Relaxed structures: I-43d Bi4Ge3O12(110) on F-43m AlSb(110)

2 cells of Bi4Ge3O12(110) on 6 of AlSb(110), with [001] along [1-1-1]; the film is strained by +2.0% and +2.0% in the plane and −0.8% along its normal. The learned potential PET-MAD placed the film on the substrate, for up to three pairs of terminations. DFT then relaxed up to 6 Å on each side of the interface, with the rest of the substrate held and the rest of the film rigid, and the same atoms of each slab alone.

The interface (66 Al, 40 Bi, 30 Ge, 120 O and 66 Sb atoms), relaxed in r2SCAN+rVV10:
322
Lattice="8.7189 6.1652 0 -8.7189 12.3304 0 0 0 56" pbc="T T F"
Sb 2.175 1.735 7.261
Sb -2.184 7.9 7.261
Sb 2.175 7.9 7.261
Sb 6.535 7.9 7.261
Sb -2.184 14.065 7.261
Sb 2.175 14.065 7.261
Al -0.007 0.486 8.072
Al -4.366 6.652 8.072
Al -0.007 6.652 8.072
Al 4.353 6.652 8.072
Al -4.366 12.817 8.072
Al -0.007 12.817 8.072
Al 2.182 3.056 9.589
Al -2.177 9.221 9.589
Al 2.182 9.221 9.589
Al 6.542 9.221 9.589
Al -2.177 15.386 9.589
Al 2.182 15.386 9.589
Sb 0.002 4.606 9.728
Sb 4.361 4.606 9.728
Sb -4.357 10.772 9.728
Sb 0.002 10.772 9.728
Sb 4.361 10.772 9.728
Sb 0.002 16.937 9.728
Sb 2.181 1.571 11.842
Sb -2.178 7.736 11.842
Sb 2.181 7.736 11.842
Sb 6.541 7.736 11.842
Sb -2.178 13.901 11.842
Sb 2.181 13.901 11.842
Al -0.001 0.02 11.887
Al -4.36 6.186 11.887
Al -0.001 6.186 11.887
Al 4.359 6.186 11.887
Al -4.36 12.351 11.887
Al -0.001 12.351 11.887
Al -2.18 3.083 14.044
Al 2.18 3.083 14.044
Sb 0 4.624 14.044
Sb 4.359 4.624 14.044
Al -6.539 9.248 14.044
Al -2.18 9.248 14.044
Al 2.18 9.248 14.044
Sb -4.359 10.789 14.044
Sb 0 10.789 14.044
Sb 4.359 10.789 14.044
Al -2.18 15.413 14.044
Sb 0 16.954 14.044
Al 0 0 16.224
Sb 2.18 1.541 16.224
Al -4.359 6.165 16.224
Al 0 6.165 16.224
Al 4.359 6.165 16.224
Sb -2.18 7.707 16.224
Sb 2.18 7.707 16.224
Sb 6.539 7.706 16.224
Al -4.359 12.33 16.224
Al 0 12.33 16.224
Sb -2.18 13.872 16.224
Sb 2.18 13.872 16.224
Al -2.18 3.083 18.404
Al 2.18 3.083 18.404
Sb 0 4.624 18.404
Sb 4.359 4.624 18.404
Al -6.539 9.248 18.404
Al -2.18 9.248 18.404
Al 2.18 9.248 18.404
Sb -4.359 10.789 18.404
Sb 0 10.789 18.404
Sb 4.359 10.789 18.404
Al -2.18 15.413 18.404
Sb 0 16.954 18.404
Al 0 0 20.584
Sb 2.18 1.541 20.584
Al -4.359 6.165 20.584
Al 0 6.165 20.584
Al 4.359 6.165 20.584
Sb -2.18 7.707 20.584
Sb 2.18 7.707 20.584
Sb 6.539 7.706 20.584
Al -4.359 12.33 20.584
Al 0 12.33 20.584
Sb -2.18 13.872 20.584
Sb 2.18 13.872 20.584
Al -2.18 3.083 22.763
Al 2.18 3.083 22.763
Sb 0 4.624 22.763
Sb 4.359 4.624 22.763
Al -6.539 9.248 22.763
Al -2.18 9.248 22.763
Al 2.18 9.248 22.763
Sb -4.359 10.789 22.763
Sb 0 10.789 22.763
Sb 4.359 10.789 22.763
Al -2.18 15.413 22.763
Sb 0 16.954 22.763
Sb -6.549 13.791 24.805
Al 4.394 6.128 24.935
Sb 2.185 7.635 24.877
Sb 6.555 7.68 24.908
Al -4.338 12.351 24.9
Al -0.004 6.125 24.999
Al -4.363 6.18 24.985
Sb -2.199 7.775 24.973
Al 0.039 12.32 24.962
Sb -2.132 13.87 24.991
Sb 2.184 13.904 24.957
Al -0.015 18.423 25.021
Al 2.332 2.899 26.991
Al 2.167 9.188 27.004
Sb 0.113 4.414 27.114
Sb 4.475 4.473 27.094
Al 6.528 9.205 27.08
Al -2.209 9.426 27.149
Sb 4.322 10.738 27.143
Sb -4.58 10.942 27.146
Sb 0.058 10.811 27.17
Al -1.998 15.384 27.214
Al 2.077 15.357 27.208
Sb 0.02 17.07 27.373
Al 4.593 6.668 28.507
Sb -2.07 7.356 28.74
Sb -5.869 13.152 28.666
Al 0.192 6.06 29.191
Sb 2.302 7.689 29.163
Sb 6.589 8.058 29.449
Al 4.217 12.246 29.371
Al 0.189 0.5 29.487
Al 0.397 12.097 29.507
Sb -1.709 13.858 29.487
Sb 2.272 14.047 29.497
Al -4.143 13.672 30.605
O 0.261 11.103 30.898
O 4.331 11.944 31.119
O 0.429 0.539 31.218
Bi 5.764 4.904 31.403
Bi -3.052 7.999 31.383
O -4.348 15.265 31.442
Ge -0.392 5.379 31.587
Ge -0.5 14.743 31.762
O -0.82 3.688 31.936
O -4.973 12.903 32.029
O -1.712 6.514 32.24
Bi -6.664 11.02 32.197
Bi 1.95 8.114 32.323
O -1.374 16.237 32.305
O 6.119 6.889 32.377
O 3.401 9.629 32.381
O -2.428 10.098 32.38
Ge 3.509 11.338 32.593
O -1.147 13.369 32.643
O 1.006 15.173 32.676
O 0.872 5.832 32.794
Ge -5.237 14.502 32.817
Bi -0.209 1.905 32.854
Bi -0.202 11.425 32.909
O 1.865 2.728 32.996
O 2.001 12.194 32.973
O 5.011 4.831 33.47
O 3.314 7.005 33.564
O -5.229 10.218 33.563
Ge 5.014 6.632 33.719
O -3.566 8.04 33.746
Ge -3.517 9.812 33.727
O -7.503 11.958 33.89
O 0.98 9.051 33.981
O 4.5 11.506 34.054
O -4.325 14.571 34.292
Bi 1.801 4.933 34.495
Bi 1.984 14.132 34.512
Bi -2.406 6.399 34.615
Bi -2.41 15.586 34.704
O 0.026 3.811 34.951
O 0.246 13.008 35.047
O 5.559 7.347 35.193
O -3.048 10.584 35.212
Ge 0.662 8.277 35.515
Ge -7.993 11.311 35.468
O -1.025 17.66 35.613
O 0.991 6.55 35.709
O -1.073 8.378 35.716
O 0.996 15.755 35.688
Bi 4.206 9.566 35.822
Bi -4.501 12.594 35.847
O -2.445 13.523 35.984
O -2.524 4.242 36.063
O 5.205 4.242 36.225
O -3.524 7.315 36.258
Ge -0.922 3.593 36.406
Ge -0.855 12.831 36.398
O 1.748 9.069 36.645
O -6.971 12.152 36.645
O -0.845 1.884 36.807
O -0.845 11.132 36.807
O 2.47 4.447 37.038
Bi 6.396 6.452 36.996
Bi -2.323 9.534 36.996
O 2.47 13.695 37.038
O 3.578 11.135 37.18
O -5.141 14.218 37.18
Ge 3.984 3.596 37.316
Ge 3.984 12.844 37.316
O 4.753 8.422 37.613
O -3.966 11.505 37.613
O -0.385 4.476 37.841
O -0.385 13.724 37.841
Bi 1.283 1.215 38.247
Bi 1.283 5.837 38.245
Bi 1.283 10.463 38.247
Bi 1.283 15.085 38.245
O 8.335 6.018 38.652
O -0.384 9.101 38.652
O 4.755 3.798 38.878
O -3.964 6.881 38.878
Ge 3.983 8.22 39.175
Ge -4.736 11.302 39.175
O 3.573 6.512 39.312
O -5.146 9.595 39.312
Bi -2.323 4.914 39.497
O 2.466 9.068 39.453
O -6.252 12.151 39.453
Bi -2.323 14.162 39.497
O -0.841 6.508 39.685
O -0.841 15.756 39.685
O 1.748 4.447 39.85
O 1.748 13.695 39.85
Ge -0.909 8.22 40.082
Ge -0.909 17.468 40.082
O 5.126 8.914 40.315
O -3.593 11.997 40.315
O 6.223 5.769 40.488
O -2.496 8.851 40.488
O 1.012 1.874 40.714
Bi 4.218 4.909 40.668
Bi -4.5 7.992 40.668
O 1.012 11.121 40.714
O -1.021 3.773 40.848
O -1.021 13.02 40.848
Ge 0.723 3.587 40.99
Ge 0.723 12.835 40.99
O -3.197 5.794 41.284
O -3.197 15.042 41.284
O 0.084 8.434 41.517
O 0.084 17.681 41.517
Bi 6.285 8.002 41.912
Bi 1.931 9.539 41.922
Bi -2.434 11.085 41.912
Bi -6.788 12.622 41.922
O 4.442 6.89 42.32
O -4.277 9.973 42.32
O 1.161 4.25 42.554
O 1.161 13.498 42.554
Ge 5.082 11.296 42.846
Ge -3.637 14.378 42.846
O 3.338 11.482 42.988
O -5.38 14.564 42.988
O 5.367 9.581 43.123
O -3.352 12.664 43.123
Bi -0.143 6.449 43.166
Bi -0.143 15.697 43.166
O 1.86 7.311 43.348
O -6.858 10.393 43.348
O 0.772 1.203 43.521
O 0.772 10.451 43.521
Ge 3.448 6.678 43.755
Ge -5.271 9.76 43.755
O 3.467 4.926 43.932
O -2.49 5.884 43.907
O -5.252 8.009 43.932
O -2.49 15.132 43.907
Bi 2.029 3.329 44.354
O 6.813 7.689 44.364
O -0.839 8.152 44.402
O -1.905 10.772 44.364
Bi 2.029 12.577 44.354
O -0.839 17.4 44.402
Ge 8.281 6.763 44.625
Ge -0.438 9.846 44.625
Bi 5.526 4.452 45.135
O 0.519 5.632 45.118
Bi -3.192 7.534 45.135
O 0.519 14.88 45.118
O 4.118 7.221 45.35
O -4.601 10.304 45.35
Bi 5.858 9.231 45.599
Bi -2.86 12.313 45.599
O 3.971 2.969 45.728
O 3.971 12.217 45.728
O 0.207 0.824 46.231
O 0.207 10.071 46.231
O -0.85 3.586 46.366
O -0.85 12.834 46.366
Ge -0.481 5.298 46.508
O -2.074 6.194 46.475
Ge -0.481 14.546 46.508
O -2.074 15.441 46.475
O 3.379 9.702 46.752
O -5.34 12.785 46.752
Bi 1.744 8.285 47.135
Bi -6.975 11.367 47.135
Ge 4.591 6.834 47.179
Ge -4.128 9.917 47.179
Ge 3.504 11.389 47.232
Ge -5.215 14.472 47.232
O 5.213 5.196 47.336
O 5.969 7.878 47.252
O -3.505 8.279 47.336
O -2.75 10.96 47.252
O 1.945 2.85 47.586
O 1.945 12.098 47.586
Bi 0.117 1.925 48.064
O -0.198 5.889 48.12
Bi 0.117 11.172 48.064
O -0.198 15.137 48.12
O 3.234 7.106 48.165
O -5.484 10.189 48.165
Bi -2.353 6.752 48.519
O 4.743 11.588 48.458
O -3.976 14.671 48.458
Bi -2.353 15.999 48.519
O 1.026 9.387 48.718
O -7.692 12.469 48.718

The strained slab of I-43d Bi4Ge3O12(110) alone (40 Bi, 30 Ge and 120 O atoms), relaxed in r2SCAN+rVV10:
190
Lattice="8.7189 6.1652 0 -8.7189 12.3304 0 0 0 30.72" pbc="T T F"
O 0.858 9.615 6.745
O -7.876 12.694 6.75
Bi 5.886 4.289 6.903
Bi -2.825 7.359 6.905
O 4.076 3.255 7.045
O 4.084 12.485 7.038
O -0.545 3.198 7.27
O 5.621 6.557 7.267
O -3.05 9.639 7.275
O -0.542 12.451 7.264
Bi 2.251 8.174 7.398
Bi -6.47 11.261 7.392
O -4.997 12.7 7.839
O 3.725 9.607 7.858
O -1.787 5.676 8.068
O -1.788 14.926 8.067
Ge -0.422 4.587 8.25
O 1.009 5.572 8.214
Ge 3.556 11.31 8.236
Ge -0.424 13.837 8.248
Ge -5.164 14.398 8.234
O 1.008 14.823 8.214
Bi 0.058 1.417 8.335
Bi 0.058 10.667 8.324
O 1.911 2.455 8.741
O 1.912 11.704 8.737
Ge 5.165 6.494 8.947
Ge -3.545 9.574 8.943
O 5.611 4.727 8.969
O -3.126 7.8 8.968
O -5.282 9.777 9.144
O 3.431 6.697 9.168
O 1.228 8.618 9.223
O -7.479 11.704 9.225
O 4.494 11.485 9.737
O -4.224 14.569 9.734
Bi 2.251 4.969 9.857
Bi 2.256 14.22 9.85
O -0.221 3.998 10.075
O -0.221 13.246 10.073
Bi -2.297 6.269 10.289
O 5.872 7.332 10.304
O -2.852 10.411 10.309
Bi -2.295 15.517 10.286
Ge 0.789 8.094 10.823
Ge 0.792 17.341 10.823
O -0.935 8.299 11.046
O -0.932 17.546 11.048
O 1.131 6.391 11.086
Bi 4.178 9.51 11.092
Bi -4.539 12.593 11.093
O 1.138 15.639 11.083
O -2.572 4.183 11.537
O 5.103 4.393 11.521
O -3.614 7.476 11.523
O -2.572 13.43 11.536
Ge -0.945 3.555 11.682
Ge -0.944 12.803 11.681
O 1.769 9.041 11.918
O -6.95 12.124 11.918
O -0.825 1.856 12.081
O -0.825 11.104 12.081
O 2.49 4.419 12.312
Bi 6.416 6.424 12.27
Bi -2.302 9.506 12.27
O 2.49 13.667 12.312
O 3.598 11.107 12.454
O -5.121 14.19 12.454
Ge 4.004 3.568 12.589
Ge 4.004 12.816 12.589
O 4.774 8.394 12.887
O -3.945 11.477 12.887
O -0.364 4.448 13.115
O -0.364 13.696 13.115
Bi 1.304 1.187 13.521
Bi 1.304 5.809 13.519
Bi 1.303 10.435 13.521
Bi 1.304 15.057 13.519
O 8.356 5.99 13.926
O -0.363 9.073 13.926
O 4.776 3.77 14.152
O -3.943 6.853 14.152
Ge 4.003 8.191 14.449
Ge -4.716 11.274 14.449
O 3.593 6.484 14.586
O -5.125 9.567 14.586
O 2.487 9.04 14.727
O -6.232 12.123 14.727
Bi -2.302 4.886 14.771
Bi -2.302 14.134 14.771
O -0.82 6.48 14.958
O -0.82 15.728 14.958
O 1.768 4.419 15.124
O 1.768 13.667 15.124
Ge -0.888 8.192 15.356
Ge -0.888 17.44 15.356
O 5.147 8.886 15.588
O -3.572 11.969 15.588
O 6.243 5.741 15.762
O -2.476 8.823 15.762
Bi 4.239 4.881 15.941
Bi -4.48 7.964 15.941
O 1.033 1.846 15.987
O 1.033 11.094 15.987
O -1.001 3.745 16.122
O -1.001 12.992 16.122
Ge 0.743 3.559 16.264
Ge 0.744 12.807 16.264
O -3.176 5.766 16.558
O -3.176 15.014 16.558
O 0.105 8.406 16.791
O 0.105 17.653 16.791
Bi 6.305 7.974 17.186
Bi 1.952 9.511 17.196
Bi -2.414 11.057 17.186
Bi -6.767 12.594 17.196
O 4.463 6.862 17.594
O -4.256 9.945 17.594
O 1.182 4.222 17.828
O 1.182 13.47 17.828
Ge 5.102 11.268 18.12
Ge -3.616 14.35 18.12
O 3.359 11.454 18.262
O -5.36 14.536 18.262
Bi -0.122 6.421 18.44
O 5.387 9.553 18.397
O -3.331 12.636 18.397
Bi -0.122 15.669 18.44
O 1.881 7.283 18.622
O -6.838 10.365 18.622
O 0.792 1.175 18.794
O 0.792 10.423 18.794
Ge 3.469 6.65 19.029
Ge -5.25 9.732 19.029
O 3.488 4.898 19.205
O -2.47 5.856 19.181
O -5.231 7.981 19.205
O -2.47 15.104 19.181
Bi 2.049 3.301 19.627
O 6.834 7.661 19.638
O -1.885 10.744 19.638
Bi 2.049 12.549 19.627
O -0.818 8.124 19.676
O -0.818 17.372 19.676
Ge 8.301 6.735 19.899
Ge -0.417 9.818 19.899
Bi 5.547 4.423 20.409
O 0.539 5.604 20.392
Bi -3.172 7.506 20.409
O 0.54 14.852 20.392
O 4.139 7.193 20.624
O -4.58 10.276 20.624
Bi 5.879 9.203 20.873
Bi -2.84 12.285 20.873
O 3.992 2.941 21.002
O 3.992 12.189 21.002
O 0.227 0.795 21.505
O 0.227 10.043 21.505
O -0.829 3.558 21.64
O -0.83 12.806 21.64
O -2.053 6.165 21.749
O -2.053 15.413 21.749
Ge -0.461 5.27 21.782
Ge -0.461 14.518 21.782
O 3.399 9.674 22.026
O -5.32 12.757 22.026
Bi 1.764 8.257 22.409
Bi -6.955 11.339 22.409
Ge 4.611 6.806 22.453
O 5.99 7.85 22.526
Ge -4.108 9.889 22.453
O -2.729 10.932 22.526
Ge 3.525 11.361 22.506
Ge -5.194 14.444 22.506
O 5.234 5.168 22.61
O -3.485 8.251 22.61
O 1.965 2.822 22.86
O 1.965 12.07 22.86
Bi 0.137 1.897 23.338
Bi 0.138 11.145 23.338
O -0.178 5.861 23.394
O 3.255 7.078 23.439
O -5.464 10.161 23.439
O -0.178 15.109 23.394
O 4.763 11.56 23.731
O -3.956 14.643 23.731
Bi -2.332 6.724 23.793
Bi -2.332 15.971 23.793
O 1.047 9.359 23.991
O -7.672 12.441 23.991

The interface (66 Al, 40 Bi, 30 Ge, 120 O and 66 Sb atoms), relaxed in r2SCAN+rVV10:
322
Lattice="8.7189 6.1652 0 -8.7189 12.3304 0 0 0 56" pbc="T T F"
Sb 2.175 1.735 7.139
Sb -2.184 7.9 7.139
Sb 2.175 7.9 7.139
Sb 6.535 7.9 7.139
Sb -2.184 14.065 7.139
Sb 2.175 14.065 7.139
Al -0.007 0.486 7.949
Al -4.366 6.652 7.949
Al -0.007 6.652 7.949
Al 4.353 6.652 7.949
Al -4.366 12.817 7.949
Al -0.007 12.817 7.949
Al 2.182 3.056 9.467
Al -2.177 9.221 9.467
Al 2.182 9.221 9.467
Al 6.542 9.221 9.467
Al -2.177 15.386 9.467
Al 2.182 15.386 9.467
Sb 0.002 4.606 9.605
Sb 4.361 4.606 9.605
Sb -4.357 10.772 9.605
Sb 0.002 10.772 9.605
Sb 4.361 10.772 9.605
Sb 0.002 16.937 9.605
Sb 2.181 1.571 11.72
Sb -2.178 7.736 11.72
Sb 2.181 7.736 11.72
Sb 6.541 7.736 11.72
Sb -2.178 13.901 11.72
Sb 2.181 13.901 11.72
Al -0.001 0.02 11.765
Al -4.36 6.186 11.765
Al -0.001 6.186 11.765
Al 4.359 6.186 11.765
Al -4.36 12.351 11.765
Al -0.001 12.351 11.765
Al -2.18 3.083 13.922
Al 2.18 3.083 13.922
Sb 0 4.624 13.922
Sb 4.359 4.624 13.922
Al -6.539 9.248 13.922
Al -2.18 9.248 13.922
Al 2.18 9.248 13.922
Sb -4.359 10.789 13.922
Sb 0 10.789 13.922
Sb 4.359 10.789 13.922
Al -2.18 15.413 13.922
Sb 0 16.954 13.922
Al 0 0 16.102
Sb 2.18 1.541 16.102
Al -4.359 6.165 16.102
Al 0 6.165 16.102
Al 4.359 6.165 16.102
Sb -2.18 7.707 16.102
Sb 2.18 7.707 16.102
Sb 6.539 7.706 16.102
Al -4.359 12.33 16.102
Al 0 12.33 16.102
Sb -2.18 13.872 16.102
Sb 2.18 13.872 16.102
Al -2.18 3.083 18.282
Al 2.18 3.083 18.282
Sb 0 4.624 18.282
Sb 4.359 4.624 18.282
Al -6.539 9.248 18.282
Al -2.18 9.248 18.282
Al 2.18 9.248 18.282
Sb -4.359 10.789 18.282
Sb 0 10.789 18.282
Sb 4.359 10.789 18.282
Al -2.18 15.413 18.282
Sb 0 16.954 18.282
Al 0 0 20.461
Sb 2.18 1.541 20.461
Al -4.359 6.165 20.461
Al 0 6.165 20.461
Al 4.359 6.165 20.461
Sb -2.18 7.707 20.461
Sb 2.18 7.707 20.461
Sb 6.539 7.706 20.461
Al -4.359 12.33 20.461
Al 0 12.33 20.461
Sb -2.18 13.872 20.461
Sb 2.18 13.872 20.461
Al -2.18 3.083 22.641
Al 2.18 3.083 22.641
Sb 0 4.624 22.641
Sb 4.359 4.624 22.641
Al -6.539 9.248 22.641
Al -2.18 9.248 22.641
Al 2.18 9.248 22.641
Sb -4.359 10.789 22.641
Sb 0 10.789 22.641
Sb 4.359 10.789 22.641
Al -2.18 15.413 22.641
Sb 0 16.954 22.641
Sb -2.143 7.617 24.723
Sb 2.154 1.584 24.825
Al 8.646 6.234 24.766
Sb 2.197 7.64 24.802
Al -4.439 12.324 24.775
Al -0.036 12.342 24.77
Al 4.334 12.352 24.796
Sb -2.242 13.804 24.769
Sb 2.121 13.893 24.837
Al 0.054 6.069 24.926
Al 4.429 6.15 24.889
Sb 6.547 7.844 24.952
Al -2.125 9.23 26.839
Sb -4.411 10.554 26.796
Al 2.204 9.209 26.941
Sb 4.369 10.72 26.886
Sb 0.007 10.774 26.898
Al -2.273 15.328 26.918
Sb -0.229 17.061 26.933
Al 1.93 15.527 26.968
Al 2.258 3.076 27.061
Sb 4.443 4.744 27.195
Al -2.012 3.213 27.281
Sb 0.221 4.791 27.349
Sb -2.223 6.994 28.197
Al -4.419 12.454 28.506
Al 6.648 5.804 28.634
Sb -6.847 13.338 28.808
Sb 1.762 13.732 28.915
Al 4.06 12.365 28.953
Al -0.409 12.069 29.204
Sb -2.371 13.881 29.252
Sb 2.166 8.705 29.527
Al 0.723 6.54 29.593
Sb 6.309 8.224 29.683
O -1.83 17.011 29.941
O -0.969 7.046 29.994
Bi 3.537 2.663 30.54
O 2.074 14.738 30.657
O 1.865 5.87 30.963
Al 3.46 6.976 31.096
Bi 0.001 1.255 31.523
Ge 6.218 4.871 31.507
O 4.706 5.799 31.505
Ge -1.932 7.377 31.493
O -3.44 8.19 31.488
O 1.497 3.081 31.6
Bi 0.252 10.587 31.599
O -2.467 5.674 31.736
Bi 3.947 12.24 31.727
O 3.83 10.052 31.903
O 1.499 12.352 32.02
O -4.788 13.549 32.049
Ge 1.347 14.107 32.118
Ge 1.47 4.682 32.274
O -0.265 14.775 32.312
O -3.135 15.771 32.264
O -0.774 8.273 32.417
O 7.455 5.594 32.544
O 3.37 7.532 32.837
O -4.944 10.841 32.773
Bi -2.177 13.981 32.846
O -0.061 5.179 32.879
Ge -5.522 12.419 33.176
Ge 3.181 9.261 33.291
O -7.271 12.469 33.304
O -0.701 2.211 33.428
Bi -1.975 4.413 33.37
O -0.901 11.473 33.362
O 2.619 4.77 33.586
O 2.256 14.539 33.561
Bi -4.414 9.169 33.883
O 1.561 9.458 33.897
Bi 0.153 16.845 34.011
Bi 4.419 5.843 34.102
Bi 0.3 7.647 34.169
O -1.842 6.296 34.503
O -1.691 15.457 34.527
O 4.111 9.941 34.616
O -4.917 13.1 34.697
Ge -1.16 10.796 34.949
Ge 7.601 7.659 34.985
O 5.86 7.803 35.203
O -2.9 10.91 35.221
Bi 2.375 2.808 35.323
O 7.914 5.954 35.296
O -0.88 9.058 35.262
Bi 2.34 12.113 35.336
O 4.382 3.773 35.499
O 3.244 6.821 35.615
O -4.423 6.857 35.607
O -5.475 9.959 35.645
Ge -2.853 6.175 35.938
Ge -2.765 15.388 35.916
O -0.105 2.377 36.13
O -0.105 11.625 36.13
O -2.698 4.44 36.292
O -2.698 13.688 36.292
O 0.617 7.002 36.523
Bi 4.543 9.007 36.482
Bi -4.176 12.09 36.482
O 0.617 16.25 36.523
O 1.725 4.443 36.665
O 1.725 13.691 36.665
Ge 2.131 6.152 36.801
Ge 2.131 15.399 36.801
O 2.9 10.978 37.098
O -5.819 14.061 37.098
O -2.238 7.031 37.326
O -2.238 16.279 37.326
Bi -0.57 3.771 37.732
Bi -0.57 8.393 37.73
Bi -0.57 13.018 37.732
Bi -0.57 17.641 37.73
O 6.482 8.574 38.138
O -2.236 11.656 38.138
O 2.902 6.354 38.363
O -5.817 9.437 38.363
Ge 2.13 1.527 38.66
Ge 2.13 10.775 38.66
O 1.72 9.068 38.797
O -6.999 12.15 38.797
O 0.614 2.376 38.938
O 0.614 11.624 38.938
Bi 4.543 4.387 38.982
Bi -4.176 7.47 38.982
O 6.025 5.981 39.17
O -2.694 9.064 39.17
O -0.105 7.003 39.335
O -0.105 16.251 39.335
Ge 5.957 7.693 39.567
Ge -2.762 10.775 39.567
O 3.273 11.47 39.8
O -5.446 14.553 39.8
O 4.37 8.324 39.974
O -4.349 11.407 39.974
O -0.841 4.429 40.199
Bi 2.366 7.465 40.153
Bi -6.353 10.548 40.153
O -0.841 13.677 40.199
O -2.874 6.328 40.333
O -2.874 15.576 40.333
Ge -1.13 6.143 40.476
Ge -1.13 15.39 40.476
O 3.669 5.267 40.769
O -5.05 8.35 40.769
O 6.95 7.907 41.003
O -1.768 10.989 41.003
Bi 0.078 2.847 41.408
Bi 4.432 10.558 41.397
Bi 0.078 12.095 41.408
Bi -4.287 13.64 41.397
O 2.589 9.446 41.806
O -6.13 12.528 41.806
O -0.692 6.806 42.039
O -0.692 16.054 42.039
Ge 3.229 4.603 42.332
Ge 3.229 13.851 42.332
O 1.485 4.79 42.473
O 1.486 14.037 42.473
O 3.514 2.889 42.608
O 3.514 12.137 42.608
Bi 6.723 5.922 42.652
Bi -1.996 9.005 42.652
O 0.007 0.619 42.833
O 0.007 9.866 42.833
O -1.081 3.759 43.006
O -1.081 13.007 43.006
Ge 1.595 9.233 43.24
Ge -7.123 12.316 43.24
O 4.349 5.4 43.436
O -4.37 8.482 43.436
O 1.69 7.539 43.653
O -7.028 10.622 43.653
Bi 0.2 5.972 43.827
O 4.994 10.26 43.799
O -3.725 13.342 43.799
Bi 0.2 15.22 43.827
O 6.044 7.592 43.874
O -2.675 10.674 43.874
Ge 6.433 9.281 44.117
Ge -2.285 12.363 44.117
O -1.431 7.832 44.429
O -1.431 17.079 44.429
O 2.036 10.134 44.714
O -6.683 13.217 44.714
Bi 3.781 11.711 44.955
Bi -4.938 14.794 44.955
Bi 3.926 6.792 45.121
Bi -4.793 9.874 45.121
O 2.458 5.214 45.335
O 2.458 14.462 45.335
O -1.725 3.229 45.792
O -1.725 12.477 45.792
Ge 6.641 4.699 46.079
Ge -2.077 7.782 46.079
Bi 0.433 1.151 46.281
O 5.365 5.843 46.328
O -2.868 6.173 46.255
O -3.354 8.926 46.328
Bi 0.433 10.399 46.281
O -2.868 15.421 46.255
O 1.606 2.944 46.362
O 4.222 10.135 46.428
O 1.606 12.192 46.362
O -4.497 13.218 46.428
Ge 1.622 4.626 46.767
O 0.092 5.582 46.813
Ge 1.622 13.873 46.767
O 0.092 14.83 46.813
O -0.676 8.236 47.062
O -0.676 17.484 47.062
O 2.684 7.684 47.162
O -6.035 10.766 47.162
Bi -2.565 4.323 47.423
Bi -2.565 13.571 47.423
Ge 3.263 9.278 47.719
Ge -5.456 12.361 47.719
O 1.648 9.95 47.943
O -7.071 13.033 47.943
O 2.15 5.166 48.325
Bi 0.924 6.988 48.253
O 2.15 14.414 48.325
Bi 0.924 16.236 48.253
O 4.585 9.397 48.806
O -4.134 12.479 48.806
